Relaxed structures: In0.5625Al0.4375As/In0.3125Al0.125Ga0.5625Sb on AlAs0.25Sb0.75(110)

Each layer is strained to the substrate's lattice, and an alloy is one quasirandom cell.

Bulk In0.3125Al0.125Ga0.5625Sb, strained in its (110) plane (2 Al, 9 Ga, 5 In and 16 Sb atoms), relaxed in r2SCAN+rVV10:
32
Lattice="8.5419 0 0 0 12.08 0 0 0 9.0411" pbc="T T T"
Sb 6.395 4.563 1.026
Sb 2.141 4.661 1.13
Ga 4.296 6.132 1.112
Al 8.513 6.134 1.112
Sb 6.318 10.443 1.13
Sb 2.232 10.469 1.111
Ga 4.291 12.032 1.109
In 8.53 12.065 1.11
Sb 8.523 7.626 3.303
Sb 4.277 1.281 3.381
In 2.182 3.048 3.384
In 6.364 3.061 3.383
Sb 4.294 7.517 3.402
Al 2.171 9.091 3.396
Ga 6.371 9.089 3.395
Sb 8.541 1.399 3.497
Sb 2.235 4.613 5.646
Sb 6.307 4.517 5.745
Ga 4.3 6.145 5.667
In 8.513 6.155 5.663
Sb 2.137 10.521 5.68
Sb 6.403 10.493 5.655
Ga 4.286 12.025 5.672
Ga 8.524 12.027 5.678
Sb 8.455 1.49 7.813
Sb 4.35 1.372 7.922
Ga 6.359 3.031 7.906
In 2.173 3.054 7.914
Sb 4.272 7.548 7.899
Ga 2.171 9.092 7.911
Ga 6.372 9.091 7.909
Sb -0.001 7.654 7.994

A superlattice of the two layers (18 Al, 32 As, 18 Ga, 28 In and 32 Sb atoms), relaxed in r2SCAN:
128
Lattice="8.5419 0 0 0 12.08 0 0 0 34.5053" pbc="T T T"
As 2.143 10.512 0.948
In 8.493 5.925 1.04
As 6.394 10.442 0.977
In 4.3 11.998 1.044
In 8.505 12.002 1.018
As 6.29 4.399 1.062
As 2.231 4.567 1.07
Al 4.297 5.913 1.092
As 8.436 1.575 3.074
In 2.184 2.946 3.147
Al 6.358 2.948 3.103
As 0 7.484 3.142
In 2.195 8.939 3.06
In 6.356 8.936 3.137
As 4.382 1.437 3.195
As 4.281 7.286 3.151
As 6.303 4.383 5.145
As 2.246 10.638 5.102
Al 4.304 5.897 5.209
In 8.507 5.892 5.209
Al 4.299 12.056 5.193
In 8.507 12.056 5.175
As 2.236 4.5 5.282
As 6.288 10.534 5.264
As 4.269 1.545 7.127
In 2.187 8.955 7.15
As 0.002 1.686 7.199
Al 2.183 2.976 7.202
Al 6.36 2.961 7.182
As 4.387 7.391 7.209
As 8.432 7.589 7.208
Al 6.358 8.959 7.185
As 6.289 4.371 9.239
As 2.241 4.484 9.153
Al 4.3 5.903 9.223
In 8.505 5.909 9.247
As 6.392 10.427 9.157
As 2.134 10.538 9.244
In 4.299 12.034 9.246
In 8.499 12.051 9.218
As 8.428 1.573 11.311
In 2.183 2.947 11.306
Al 6.355 2.95 11.293
As 4.274 7.276 11.305
In 2.192 8.949 11.332
In 6.358 8.941 11.336
As 4.385 1.433 11.436
As 0.005 7.462 11.37
As 6.294 4.38 13.319
As 2.245 4.485 13.447
Al 4.301 5.889 13.37
As 2.241 10.653 13.361
Al 4.3 12.052 13.446
In 8.507 12.053 13.411
In 8.508 5.872 13.452
As 6.294 10.537 13.468
Al 6.36 2.946 15.332
As 4.375 7.433 15.325
As 4.274 1.512 15.425
As 0.004 1.71 15.41
Al 2.189 2.956 15.362
As 8.438 7.601 15.44
Al 6.349 8.942 15.354
In 2.191 8.955 15.377
Sb 6.408 4.595 17.441
Sb 2.137 4.654 17.416
Al 8.516 6.198 17.439
Ga 4.294 0.08 17.457
In 8.518 0.107 17.498
Ga 4.299 6.155 17.458
Sb 6.312 10.51 17.503
Sb 2.23 10.586 17.631
In 2.181 3.131 19.745
Sb 8.529 7.685 19.653
Sb 4.284 1.36 19.766
In 6.37 3.14 19.823
Sb 4.293 7.579 19.754
Ga 6.375 9.17 19.779
Sb -0.001 1.47 19.919
Al 2.17 9.158 19.86
Ga 4.292 0.008 22.049
Sb 2.241 4.687 22.019
Ga 4.303 6.229 22.045
In 8.517 6.228 22.025
Ga 8.526 0.006 22.09
Sb 6.405 10.547 22.056
Sb 2.141 10.585 22.126
Sb 6.306 4.601 22.174
Sb 8.457 1.563 24.216
Sb 4.35 1.446 24.29
In 2.175 3.134 24.296
Ga 6.361 3.102 24.331
Sb 4.272 7.609 24.304
Ga 6.374 9.15 24.318
Ga 2.172 9.155 24.348
Sb 0.003 7.711 24.369
Ga 4.294 0.026 26.511
Sb 6.398 4.617 26.507
Al 8.515 6.188 26.522
In 8.534 0.069 26.56
Sb 2.142 4.715 26.577
Ga 4.298 6.187 26.562
Sb 2.233 10.545 26.575
Sb 6.322 10.519 26.57
Sb 8.522 7.701 28.691
Sb 4.282 1.355 28.777
Al 2.174 9.15 28.846
Ga 6.369 9.157 28.834
In 2.187 3.124 28.856
In 6.363 3.141 28.895
Sb 4.296 7.576 28.855
Sb 0 1.474 28.951
In 8.515 6.239 31.042
Ga 4.285 12.073 31.034
Ga 8.526 0.002 31.116
Sb 2.236 4.695 31.124
Sb 6.401 10.537 31.111
Sb 2.14 10.561 31.14
Ga 4.303 6.239 31.151
Sb 6.313 4.605 31.266
Sb 4.348 1.461 33.229
Sb 8.447 1.541 33.256
In 2.164 3.127 33.399
Ga 6.354 3.105 33.443
Sb 4.275 7.567 33.439
Sb 0 7.704 33.386
Ga 6.371 9.15 33.4
Ga 2.174 9.161 33.412
